Relaxed surfaces of WHf7Sc8N16 (R-3m)

Miller indices refer to the conventional cell with roughly a = 6.4 Å, c = 31.2 Å. A slab's termination, or an adsorbate's site, needn't be the most stable one. Unless it was free, the lattice is the bulk crystal's, which may come from another functional.

A (10-14) slab (14 Hf, 32 N, 16 Sc and 2 W atoms), relaxed in r2SCAN with the first 32 atoms held:
64
Lattice="6.3522 0 0 0 12.7158 0 0 0 21.792" pbc="T T F"
N 1.589 1.659 6.23
N 4.763 1.659 6.23
N 1.585 4.762 6.246
N 4.767 4.762 6.246
Sc 0 0.064 6.339
Sc 3.176 0.111 6.328
Hf 0 3.184 6.349
Sc 0 6.339 6.333
Sc 3.176 6.305 6.325
N 1.586 8.007 6.261
N 4.766 8.007 6.261
N 1.583 11.095 6.265
N 4.769 11.095 6.265
Hf 0 9.541 6.379
Hf 3.176 9.529 6.38
W 3.176 3.223 6.499
N 3.176 0.005 8.52
Sc 1.614 1.627 8.478
Sc 4.738 1.627 8.478
N 0 3.223 8.492
N 3.176 3.217 8.528
Hf 1.588 4.783 8.513
Hf 4.764 4.783 8.513
N 0 6.349 8.499
N 3.176 6.342 8.535
Sc 1.562 7.938 8.548
Sc 4.79 7.938 8.548
N 0 9.561 8.507
N 3.176 9.571 8.498
Hf 1.588 11.141 8.513
Hf 4.764 11.141 8.513
N 0 12.71 8.528
Sc 3.176 3.215 10.681
Sc 0 3.261 10.731
Hf 3.176 6.348 10.735
Sc 0 9.535 10.733
Sc 3.176 9.562 10.739
Hf 0 12.694 10.719
Hf 3.176 12.692 10.723
N 1.583 1.587 10.834
N 4.769 1.587 10.834
N 1.602 4.782 10.778
N 4.75 4.782 10.778
W 0 6.369 10.812
N 1.611 7.959 10.794
N 4.741 7.959 10.794
N 1.588 11.142 10.797
N 4.765 11.142 10.797
Hf 1.59 1.609 12.905
Hf 4.762 1.609 12.905
Sc 1.554 4.802 12.917
Sc 4.798 4.802 12.917
Hf 1.56 7.937 12.875
Hf 4.792 7.937 12.875
Sc 1.591 11.11 12.949
Sc 4.761 11.11 12.949
N 3.176 0.045 13.013
N 0 0.054 13.003
N 0 3.146 12.999
N 3.176 3.135 13.008
N 3.176 6.393 12.958
N 0 9.498 13.016
N 3.176 9.488 13.029
N 0 6.376 13.127

A (10-14) slab with H added as an adsorbate (1 H, 14 Hf, 32 N, 16 Sc and 2 W atoms), relaxed in r2SCAN with the first 32 atoms held:
65
Lattice="6.3522 0 0 0 12.7158 0 0 0 21.792" pbc="T T F"
N 0 6.376 6.191
N 3.176 0.047 6.265
N 0 0.057 6.285
N 3.176 3.141 6.293
N 0 3.151 6.284
N 3.176 6.389 6.32
N 0 9.492 6.272
N 3.176 9.482 6.265
Hf 1.588 1.606 6.395
Hf 4.764 1.606 6.395
Sc 1.552 4.803 6.387
Sc 4.801 4.803 6.387
Hf 1.558 7.936 6.415
Hf 4.794 7.936 6.415
Sc 1.593 11.116 6.362
Sc 4.759 11.116 6.362
Hf 0 0.011 8.532
Hf 3.176 0.011 8.532
N 1.588 1.58 8.517
N 4.765 1.58 8.517
Sc 0 3.24 8.53
Sc 3.176 3.209 8.545
N 1.61 4.781 8.548
N 4.742 4.781 8.548
W 0 6.369 8.532
Hf 3.176 6.369 8.532
N 1.61 7.957 8.515
N 4.742 7.957 8.515
Sc 0 9.499 8.534
Sc 3.176 9.53 8.519
N 1.588 11.159 8.546
N 4.765 11.159 8.546
N 3.176 3.192 10.666
Sc 1.564 7.908 10.719
Sc 4.788 7.908 10.719
Hf 1.595 11.174 10.747
Hf 4.757 11.174 10.747
N 0 0.011 10.803
N 3.176 0.017 10.832
Sc 1.625 1.626 10.799
Sc 4.727 1.626 10.799
Hf 1.622 4.752 10.802
Hf 4.73 4.752 10.802
N 0 6.328 10.823
N 3.176 6.343 10.804
N 0 9.552 10.845
N 0 3.215 10.868
N 3.176 9.551 10.859
W 3.176 3.241 12.925
Hf 0 9.536 12.926
Hf 3.176 9.526 12.931
Sc 0 0.077 12.965
Sc 3.176 0.119 13
N 1.58 1.645 13.033
N 4.772 1.645 13.033
Hf 0 3.179 12.992
N 1.574 4.768 13.032
N 4.778 4.768 13.032
Sc 0 6.326 12.964
Sc 3.176 6.3 13.012
N 1.588 8.012 13.036
N 4.765 8.012 13.036
N 1.584 11.095 13.017
N 4.769 11.095 13.017
H 3.176 3.274 14.676

A (10-14) slab with H added as an adsorbate (1 H, 14 Hf, 32 N, 16 Sc and 2 W atoms), relaxed in r2SCAN with the first 32 atoms held:
65
Lattice="6.3522 0 0 0 12.7158 0 0 0 21.792" pbc="T T F"
N 1.589 1.659 6.23
N 4.763 1.659 6.23
N 1.585 4.762 6.246
N 4.767 4.762 6.246
Sc 0 0.064 6.339
Sc 3.176 0.111 6.328
Hf 0 3.184 6.349
Sc 0 6.339 6.333
Sc 3.176 6.305 6.325
N 1.586 8.007 6.261
N 4.766 8.007 6.261
N 1.583 11.095 6.265
N 4.769 11.095 6.265
Hf 0 9.541 6.379
Hf 3.176 9.529 6.38
W 3.176 3.223 6.499
N 3.176 0.005 8.52
Sc 1.614 1.627 8.478
Sc 4.738 1.627 8.478
N 0 3.223 8.492
N 3.176 3.217 8.528
Hf 1.588 4.783 8.513
Hf 4.764 4.783 8.513
N 0 6.349 8.499
N 3.176 6.342 8.535
Sc 1.562 7.938 8.548
Sc 4.79 7.938 8.548
N 0 9.561 8.507
N 3.176 9.571 8.498
Hf 1.588 11.141 8.513
Hf 4.764 11.141 8.513
N 0 12.71 8.528
Hf 0.03 0.019 10.737
Hf 3.154 0.008 10.741
Sc 0.026 3.222 10.747
Sc 3.148 3.182 10.711
Hf 3.118 6.343 10.731
Sc 0.008 9.544 10.725
Sc 3.17 9.563 10.736
N 1.585 1.571 10.786
N 4.771 1.586 10.843
N 1.608 4.74 10.782
N 4.765 4.811 10.771
W 0.075 6.353 10.773
N 4.758 7.926 10.797
N 1.615 7.987 10.791
N 1.59 11.154 10.8
N 4.764 11.15 10.787
Hf 4.765 1.614 12.927
Sc 1.555 4.789 12.928
Sc 4.794 4.787 12.903
N 3.183 6.396 12.95
Hf 1.565 7.941 12.874
Hf 4.788 7.934 12.867
Sc 4.765 11.115 12.941
N 3.188 0.036 12.986
N 6.342 0.039 12.969
N 3.188 3.14 12.983
N 6.344 3.151 12.977
N 0 9.493 13.008
N 3.182 9.489 13.016
Sc 1.594 11.117 12.961
N 6.348 6.377 13.079
Hf 1.597 1.617 13.18
H 1.565 1.565 15.082

A (10-14) slab with N added as an adsorbate (14 Hf, 33 N, 16 Sc and 2 W atoms), relaxed in r2SCAN with the first 32 atoms held:
65
Lattice="6.3522 0 0 0 12.7158 0 0 0 21.792" pbc="T T F"
N 0 6.376 6.191
N 3.176 0.047 6.265
N 0 0.057 6.285
N 3.176 3.141 6.293
N 0 3.151 6.284
N 3.176 6.389 6.32
N 0 9.492 6.272
N 3.176 9.482 6.265
Hf 1.588 1.606 6.395
Hf 4.764 1.606 6.395
Sc 1.552 4.803 6.387
Sc 4.801 4.803 6.387
Hf 1.558 7.936 6.415
Hf 4.794 7.936 6.415
Sc 1.593 11.116 6.362
Sc 4.759 11.116 6.362
Hf 0 0.011 8.532
Hf 3.176 0.011 8.532
N 1.588 1.58 8.517
N 4.765 1.58 8.517
Sc 0 3.24 8.53
Sc 3.176 3.209 8.545
N 1.61 4.781 8.548
N 4.742 4.781 8.548
W 0 6.369 8.532
Hf 3.176 6.369 8.532
N 1.61 7.957 8.515
N 4.742 7.957 8.515
Sc 0 9.499 8.534
Sc 3.176 9.53 8.519
N 1.588 11.159 8.546
N 4.765 11.159 8.546
N 3.176 3.236 10.716
Sc 1.568 7.914 10.725
Sc 4.784 7.914 10.725
Hf 1.589 11.18 10.749
Hf 4.763 11.18 10.749
N 0 0.023 10.824
N 3.176 0.024 10.835
Sc 1.616 1.618 10.78
Sc 4.737 1.618 10.78
Hf 1.601 4.776 10.754
Hf 4.752 4.776 10.754
N 0 6.338 10.843
N 3.176 6.342 10.817
N 0 9.555 10.849
N 0 3.216 10.873
N 3.176 9.55 10.861
Hf 0 9.54 12.928
Hf 3.176 9.529 12.933
Sc 0 0.056 12.981
Sc 3.177 0.112 13.008
N 1.586 1.649 13.024
N 4.767 1.649 13.023
Hf 0.001 3.178 12.986
N 1.596 4.742 12.983
N 4.756 4.741 12.983
Sc 3.176 6.3 13.001
Sc 0 6.357 12.974
N 1.584 7.998 13.034
N 4.769 7.999 13.034
N 1.583 11.093 13.022
N 4.769 11.093 13.022
W 3.176 3.194 13.448
N 3.18 3.216 15.13

A (10-14) slab (14 Hf, 32 N, 16 Sc and 2 W atoms), relaxed in r2SCAN with the first 32 atoms held:
64
Lattice="6.3522 0 0 0 12.7158 0 0 0 21.792" pbc="T T F"
N 0 6.376 6.191
N 3.176 0.047 6.265
N 0 0.057 6.285
N 3.176 3.141 6.293
N 0 3.151 6.284
N 3.176 6.389 6.32
N 0 9.492 6.272
N 3.176 9.482 6.265
Hf 1.588 1.606 6.395
Hf 4.764 1.606 6.395
Sc 1.552 4.803 6.387
Sc 4.801 4.803 6.387
Hf 1.558 7.936 6.415
Hf 4.794 7.936 6.415
Sc 1.593 11.116 6.362
Sc 4.759 11.116 6.362
Hf 0 0.011 8.532
Hf 3.176 0.011 8.532
N 1.588 1.58 8.517
N 4.765 1.58 8.517
Sc 0 3.24 8.53
Sc 3.176 3.209 8.545
N 1.61 4.781 8.548
N 4.742 4.781 8.548
W 0 6.369 8.532
Hf 3.176 6.369 8.532
N 1.61 7.957 8.515
N 4.742 7.957 8.515
Sc 0 9.499 8.534
Sc 3.176 9.53 8.519
N 1.588 11.159 8.546
N 4.765 11.159 8.546
N 3.176 3.171 10.66
Sc 1.562 7.912 10.715
Sc 4.79 7.912 10.715
Hf 1.594 11.171 10.744
Hf 4.758 11.171 10.744
N 0 0.012 10.806
N 3.176 0.015 10.823
Sc 1.619 1.612 10.786
Sc 4.734 1.612 10.786
N 0 3.22 10.848
Hf 1.624 4.756 10.799
Hf 4.729 4.756 10.8
N 0 6.328 10.829
N 3.176 6.356 10.794
N 0 9.552 10.843
N 3.176 9.55 10.856
W 3.176 3.278 12.752
Hf 0 9.538 12.925
Hf 3.176 9.528 12.926
Sc 0 0.06 12.962
Sc 3.177 0.123 12.978
N 1.583 1.659 13.04
N 4.77 1.659 13.04
Hf 0.001 3.174 12.955
Sc 0 6.331 12.969
Sc 3.176 6.309 12.989
N 1.586 8.015 13.039
N 4.766 8.016 13.039
N 1.582 11.103 13.022
N 4.771 11.103 13.022
N 1.586 4.766 13.067
N 4.766 4.765 13.067

A (10-14) slab (14 Hf, 32 N, 16 Sc and 2 W atoms), relaxed in HSE06+D4 with the first 32 atoms held:
64
Lattice="6.3522 0 0 0 12.7158 0 0 0 21.792" pbc="T T F"
N 0 6.376 6.191
N 3.176 0.047 6.265
N 0 0.057 6.285
N 3.176 3.141 6.293
N 0 3.151 6.284
N 3.176 6.389 6.32
N 0 9.492 6.272
N 3.176 9.482 6.265
Hf 1.588 1.606 6.395
Hf 4.764 1.606 6.395
Sc 1.552 4.803 6.387
Sc 4.801 4.803 6.387
Hf 1.558 7.936 6.415
Hf 4.794 7.936 6.415
Sc 1.593 11.116 6.362
Sc 4.759 11.116 6.362
Hf 0 0.011 8.532
Hf 3.176 0.011 8.532
N 1.588 1.58 8.517
N 4.765 1.58 8.517
Sc 0 3.24 8.53
Sc 3.176 3.209 8.545
N 1.61 4.781 8.548
N 4.742 4.781 8.548
W 0 6.369 8.532
Hf 3.176 6.369 8.532
N 1.61 7.957 8.515
N 4.742 7.957 8.515
Sc 0 9.499 8.534
Sc 3.176 9.53 8.519
N 1.588 11.159 8.546
N 4.765 11.159 8.546
N 3.176 3.153 10.614
Sc 1.556 7.898 10.687
Sc 4.796 7.898 10.687
Hf 1.597 11.176 10.717
Hf 4.755 11.176 10.717
N 0 0.016 10.788
N 3.176 0.02 10.805
Sc 1.624 1.614 10.759
Sc 4.728 1.614 10.759
N 0 3.214 10.821
Hf 1.636 4.738 10.789
Hf 4.717 4.738 10.789
N 0 6.323 10.813
N 3.176 6.364 10.776
N 0 9.544 10.809
N 3.176 9.539 10.821
W 3.176 3.299 12.709
Sc 0 0.059 12.909
Sc 3.176 0.137 12.934
Hf 0 3.17 12.92
Sc 0 6.318 12.923
Sc 3.176 6.297 12.947
Hf 0 9.537 12.881
Hf 3.176 9.523 12.882
N 1.574 1.646 12.986
N 4.778 1.646 12.986
N 1.578 4.78 13.034
N 4.775 4.78 13.034
N 1.586 8.018 12.989
N 4.766 8.018 12.989
N 1.58 11.102 12.983
N 4.772 11.102 12.983

A (10-14) slab with H added as an adsorbate (1 H, 14 Hf, 32 N, 16 Sc and 2 W atoms), relaxed in HSE06+D4 with the first 32 atoms held:
65
Lattice="6.3522 0 0 0 12.7158 0 0 0 21.792" pbc="T T F"
N 0 6.376 6.191
N 3.176 0.047 6.265
N 0 0.057 6.285
N 3.176 3.141 6.293
N 0 3.151 6.284
N 3.176 6.389 6.32
N 0 9.492 6.272
N 3.176 9.482 6.265
Hf 1.588 1.606 6.395
Hf 4.764 1.606 6.395
Sc 1.552 4.803 6.387
Sc 4.801 4.803 6.387
Hf 1.558 7.936 6.415
Hf 4.794 7.936 6.415
Sc 1.593 11.116 6.362
Sc 4.759 11.116 6.362
Hf 0 0.011 8.532
Hf 3.176 0.011 8.532
N 1.588 1.58 8.517
N 4.765 1.58 8.517
Sc 0 3.24 8.53
Sc 3.176 3.209 8.545
N 1.61 4.781 8.548
N 4.742 4.781 8.548
W 0 6.369 8.532
Hf 3.176 6.369 8.532
N 1.61 7.957 8.515
N 4.742 7.957 8.515
Sc 0 9.499 8.534
Sc 3.176 9.53 8.519
N 1.588 11.159 8.546
N 4.765 11.159 8.546
N 3.176 3.172 10.619
Sc 1.56 7.896 10.697
Sc 4.792 7.896 10.697
Hf 1.598 11.177 10.723
Hf 4.754 11.177 10.723
N 0 0.013 10.782
N 3.176 0.021 10.811
Sc 1.632 1.631 10.78
Sc 4.72 1.631 10.78
N 0 3.213 10.834
Hf 1.639 4.732 10.796
Hf 4.713 4.732 10.796
N 0 6.325 10.802
N 3.176 6.354 10.775
N 0 9.541 10.811
N 3.176 9.541 10.825
W 3.176 3.27 12.843
Sc 0 0.08 12.916
Sc 0 6.314 12.915
Hf 0 9.534 12.886
Hf 3.176 9.517 12.89
Sc 3.176 0.15 12.958
N 1.559 1.622 12.975
N 4.793 1.622 12.975
Hf 0 3.176 12.957
N 1.554 4.792 12.998
N 4.798 4.792 12.998
Sc 3.176 6.264 12.976
N 1.587 8.019 12.983
N 4.765 8.019 12.983
N 1.582 11.091 12.972
N 4.77 11.091 12.972
H 3.176 3.298 14.599

A (10-14) slab with N added as an adsorbate (14 Hf, 33 N, 16 Sc and 2 W atoms), relaxed in HSE06+D4 with the first 32 atoms held:
65
Lattice="6.3522 0 0 0 12.7158 0 0 0 21.792" pbc="T T F"
N 0 6.376 6.191
N 3.176 0.047 6.265
N 0 0.057 6.285
N 3.176 3.141 6.293
N 0 3.151 6.284
N 3.176 6.389 6.32
N 0 9.492 6.272
N 3.176 9.482 6.265
Hf 1.588 1.606 6.395
Hf 4.764 1.606 6.395
Sc 1.552 4.803 6.387
Sc 4.801 4.803 6.387
Hf 1.558 7.936 6.415
Hf 4.794 7.936 6.415
Sc 1.593 11.116 6.362
Sc 4.759 11.116 6.362
Hf 0 0.011 8.532
Hf 3.176 0.011 8.532
N 1.588 1.58 8.517
N 4.765 1.58 8.517
Sc 0 3.24 8.53
Sc 3.176 3.209 8.545
N 1.61 4.781 8.548
N 4.742 4.781 8.548
W 0 6.369 8.532
Hf 3.176 6.369 8.532
N 1.61 7.957 8.515
N 4.742 7.957 8.515
Sc 0 9.499 8.534
Sc 3.176 9.53 8.519
N 1.588 11.159 8.546
N 4.765 11.159 8.546
N 3.176 3.24 10.695
Hf 1.599 4.788 10.728
Hf 4.754 4.788 10.728
Sc 1.57 7.915 10.695
Sc 4.782 7.915 10.695
Hf 1.596 11.188 10.722
Hf 4.756 11.188 10.722
N 0 0.035 10.798
N 3.176 0.044 10.818
Sc 1.618 1.618 10.754
Sc 4.734 1.618 10.754
N 0 3.222 10.836
N 3.176 6.345 10.803
N 0 6.352 10.818
N 3.176 9.545 10.829
N 0 9.55 10.82
Sc -0.001 0.07 12.926
Hf 0 3.184 12.946
N 1.583 4.763 12.936
N 4.769 4.763 12.935
Sc 0 6.357 12.923
Hf 3.175 9.532 12.891
Hf 6.351 9.546 12.883
Sc 3.176 0.134 12.963
N 1.573 1.642 12.958
N 4.779 1.643 12.957
Sc 3.176 6.293 12.954
N 1.583 8.008 12.988
N 4.768 8.008 12.987
N 1.581 11.098 12.976
N 4.769 11.098 12.976
W 3.177 3.208 13.364
N 3.178 3.215 15.039
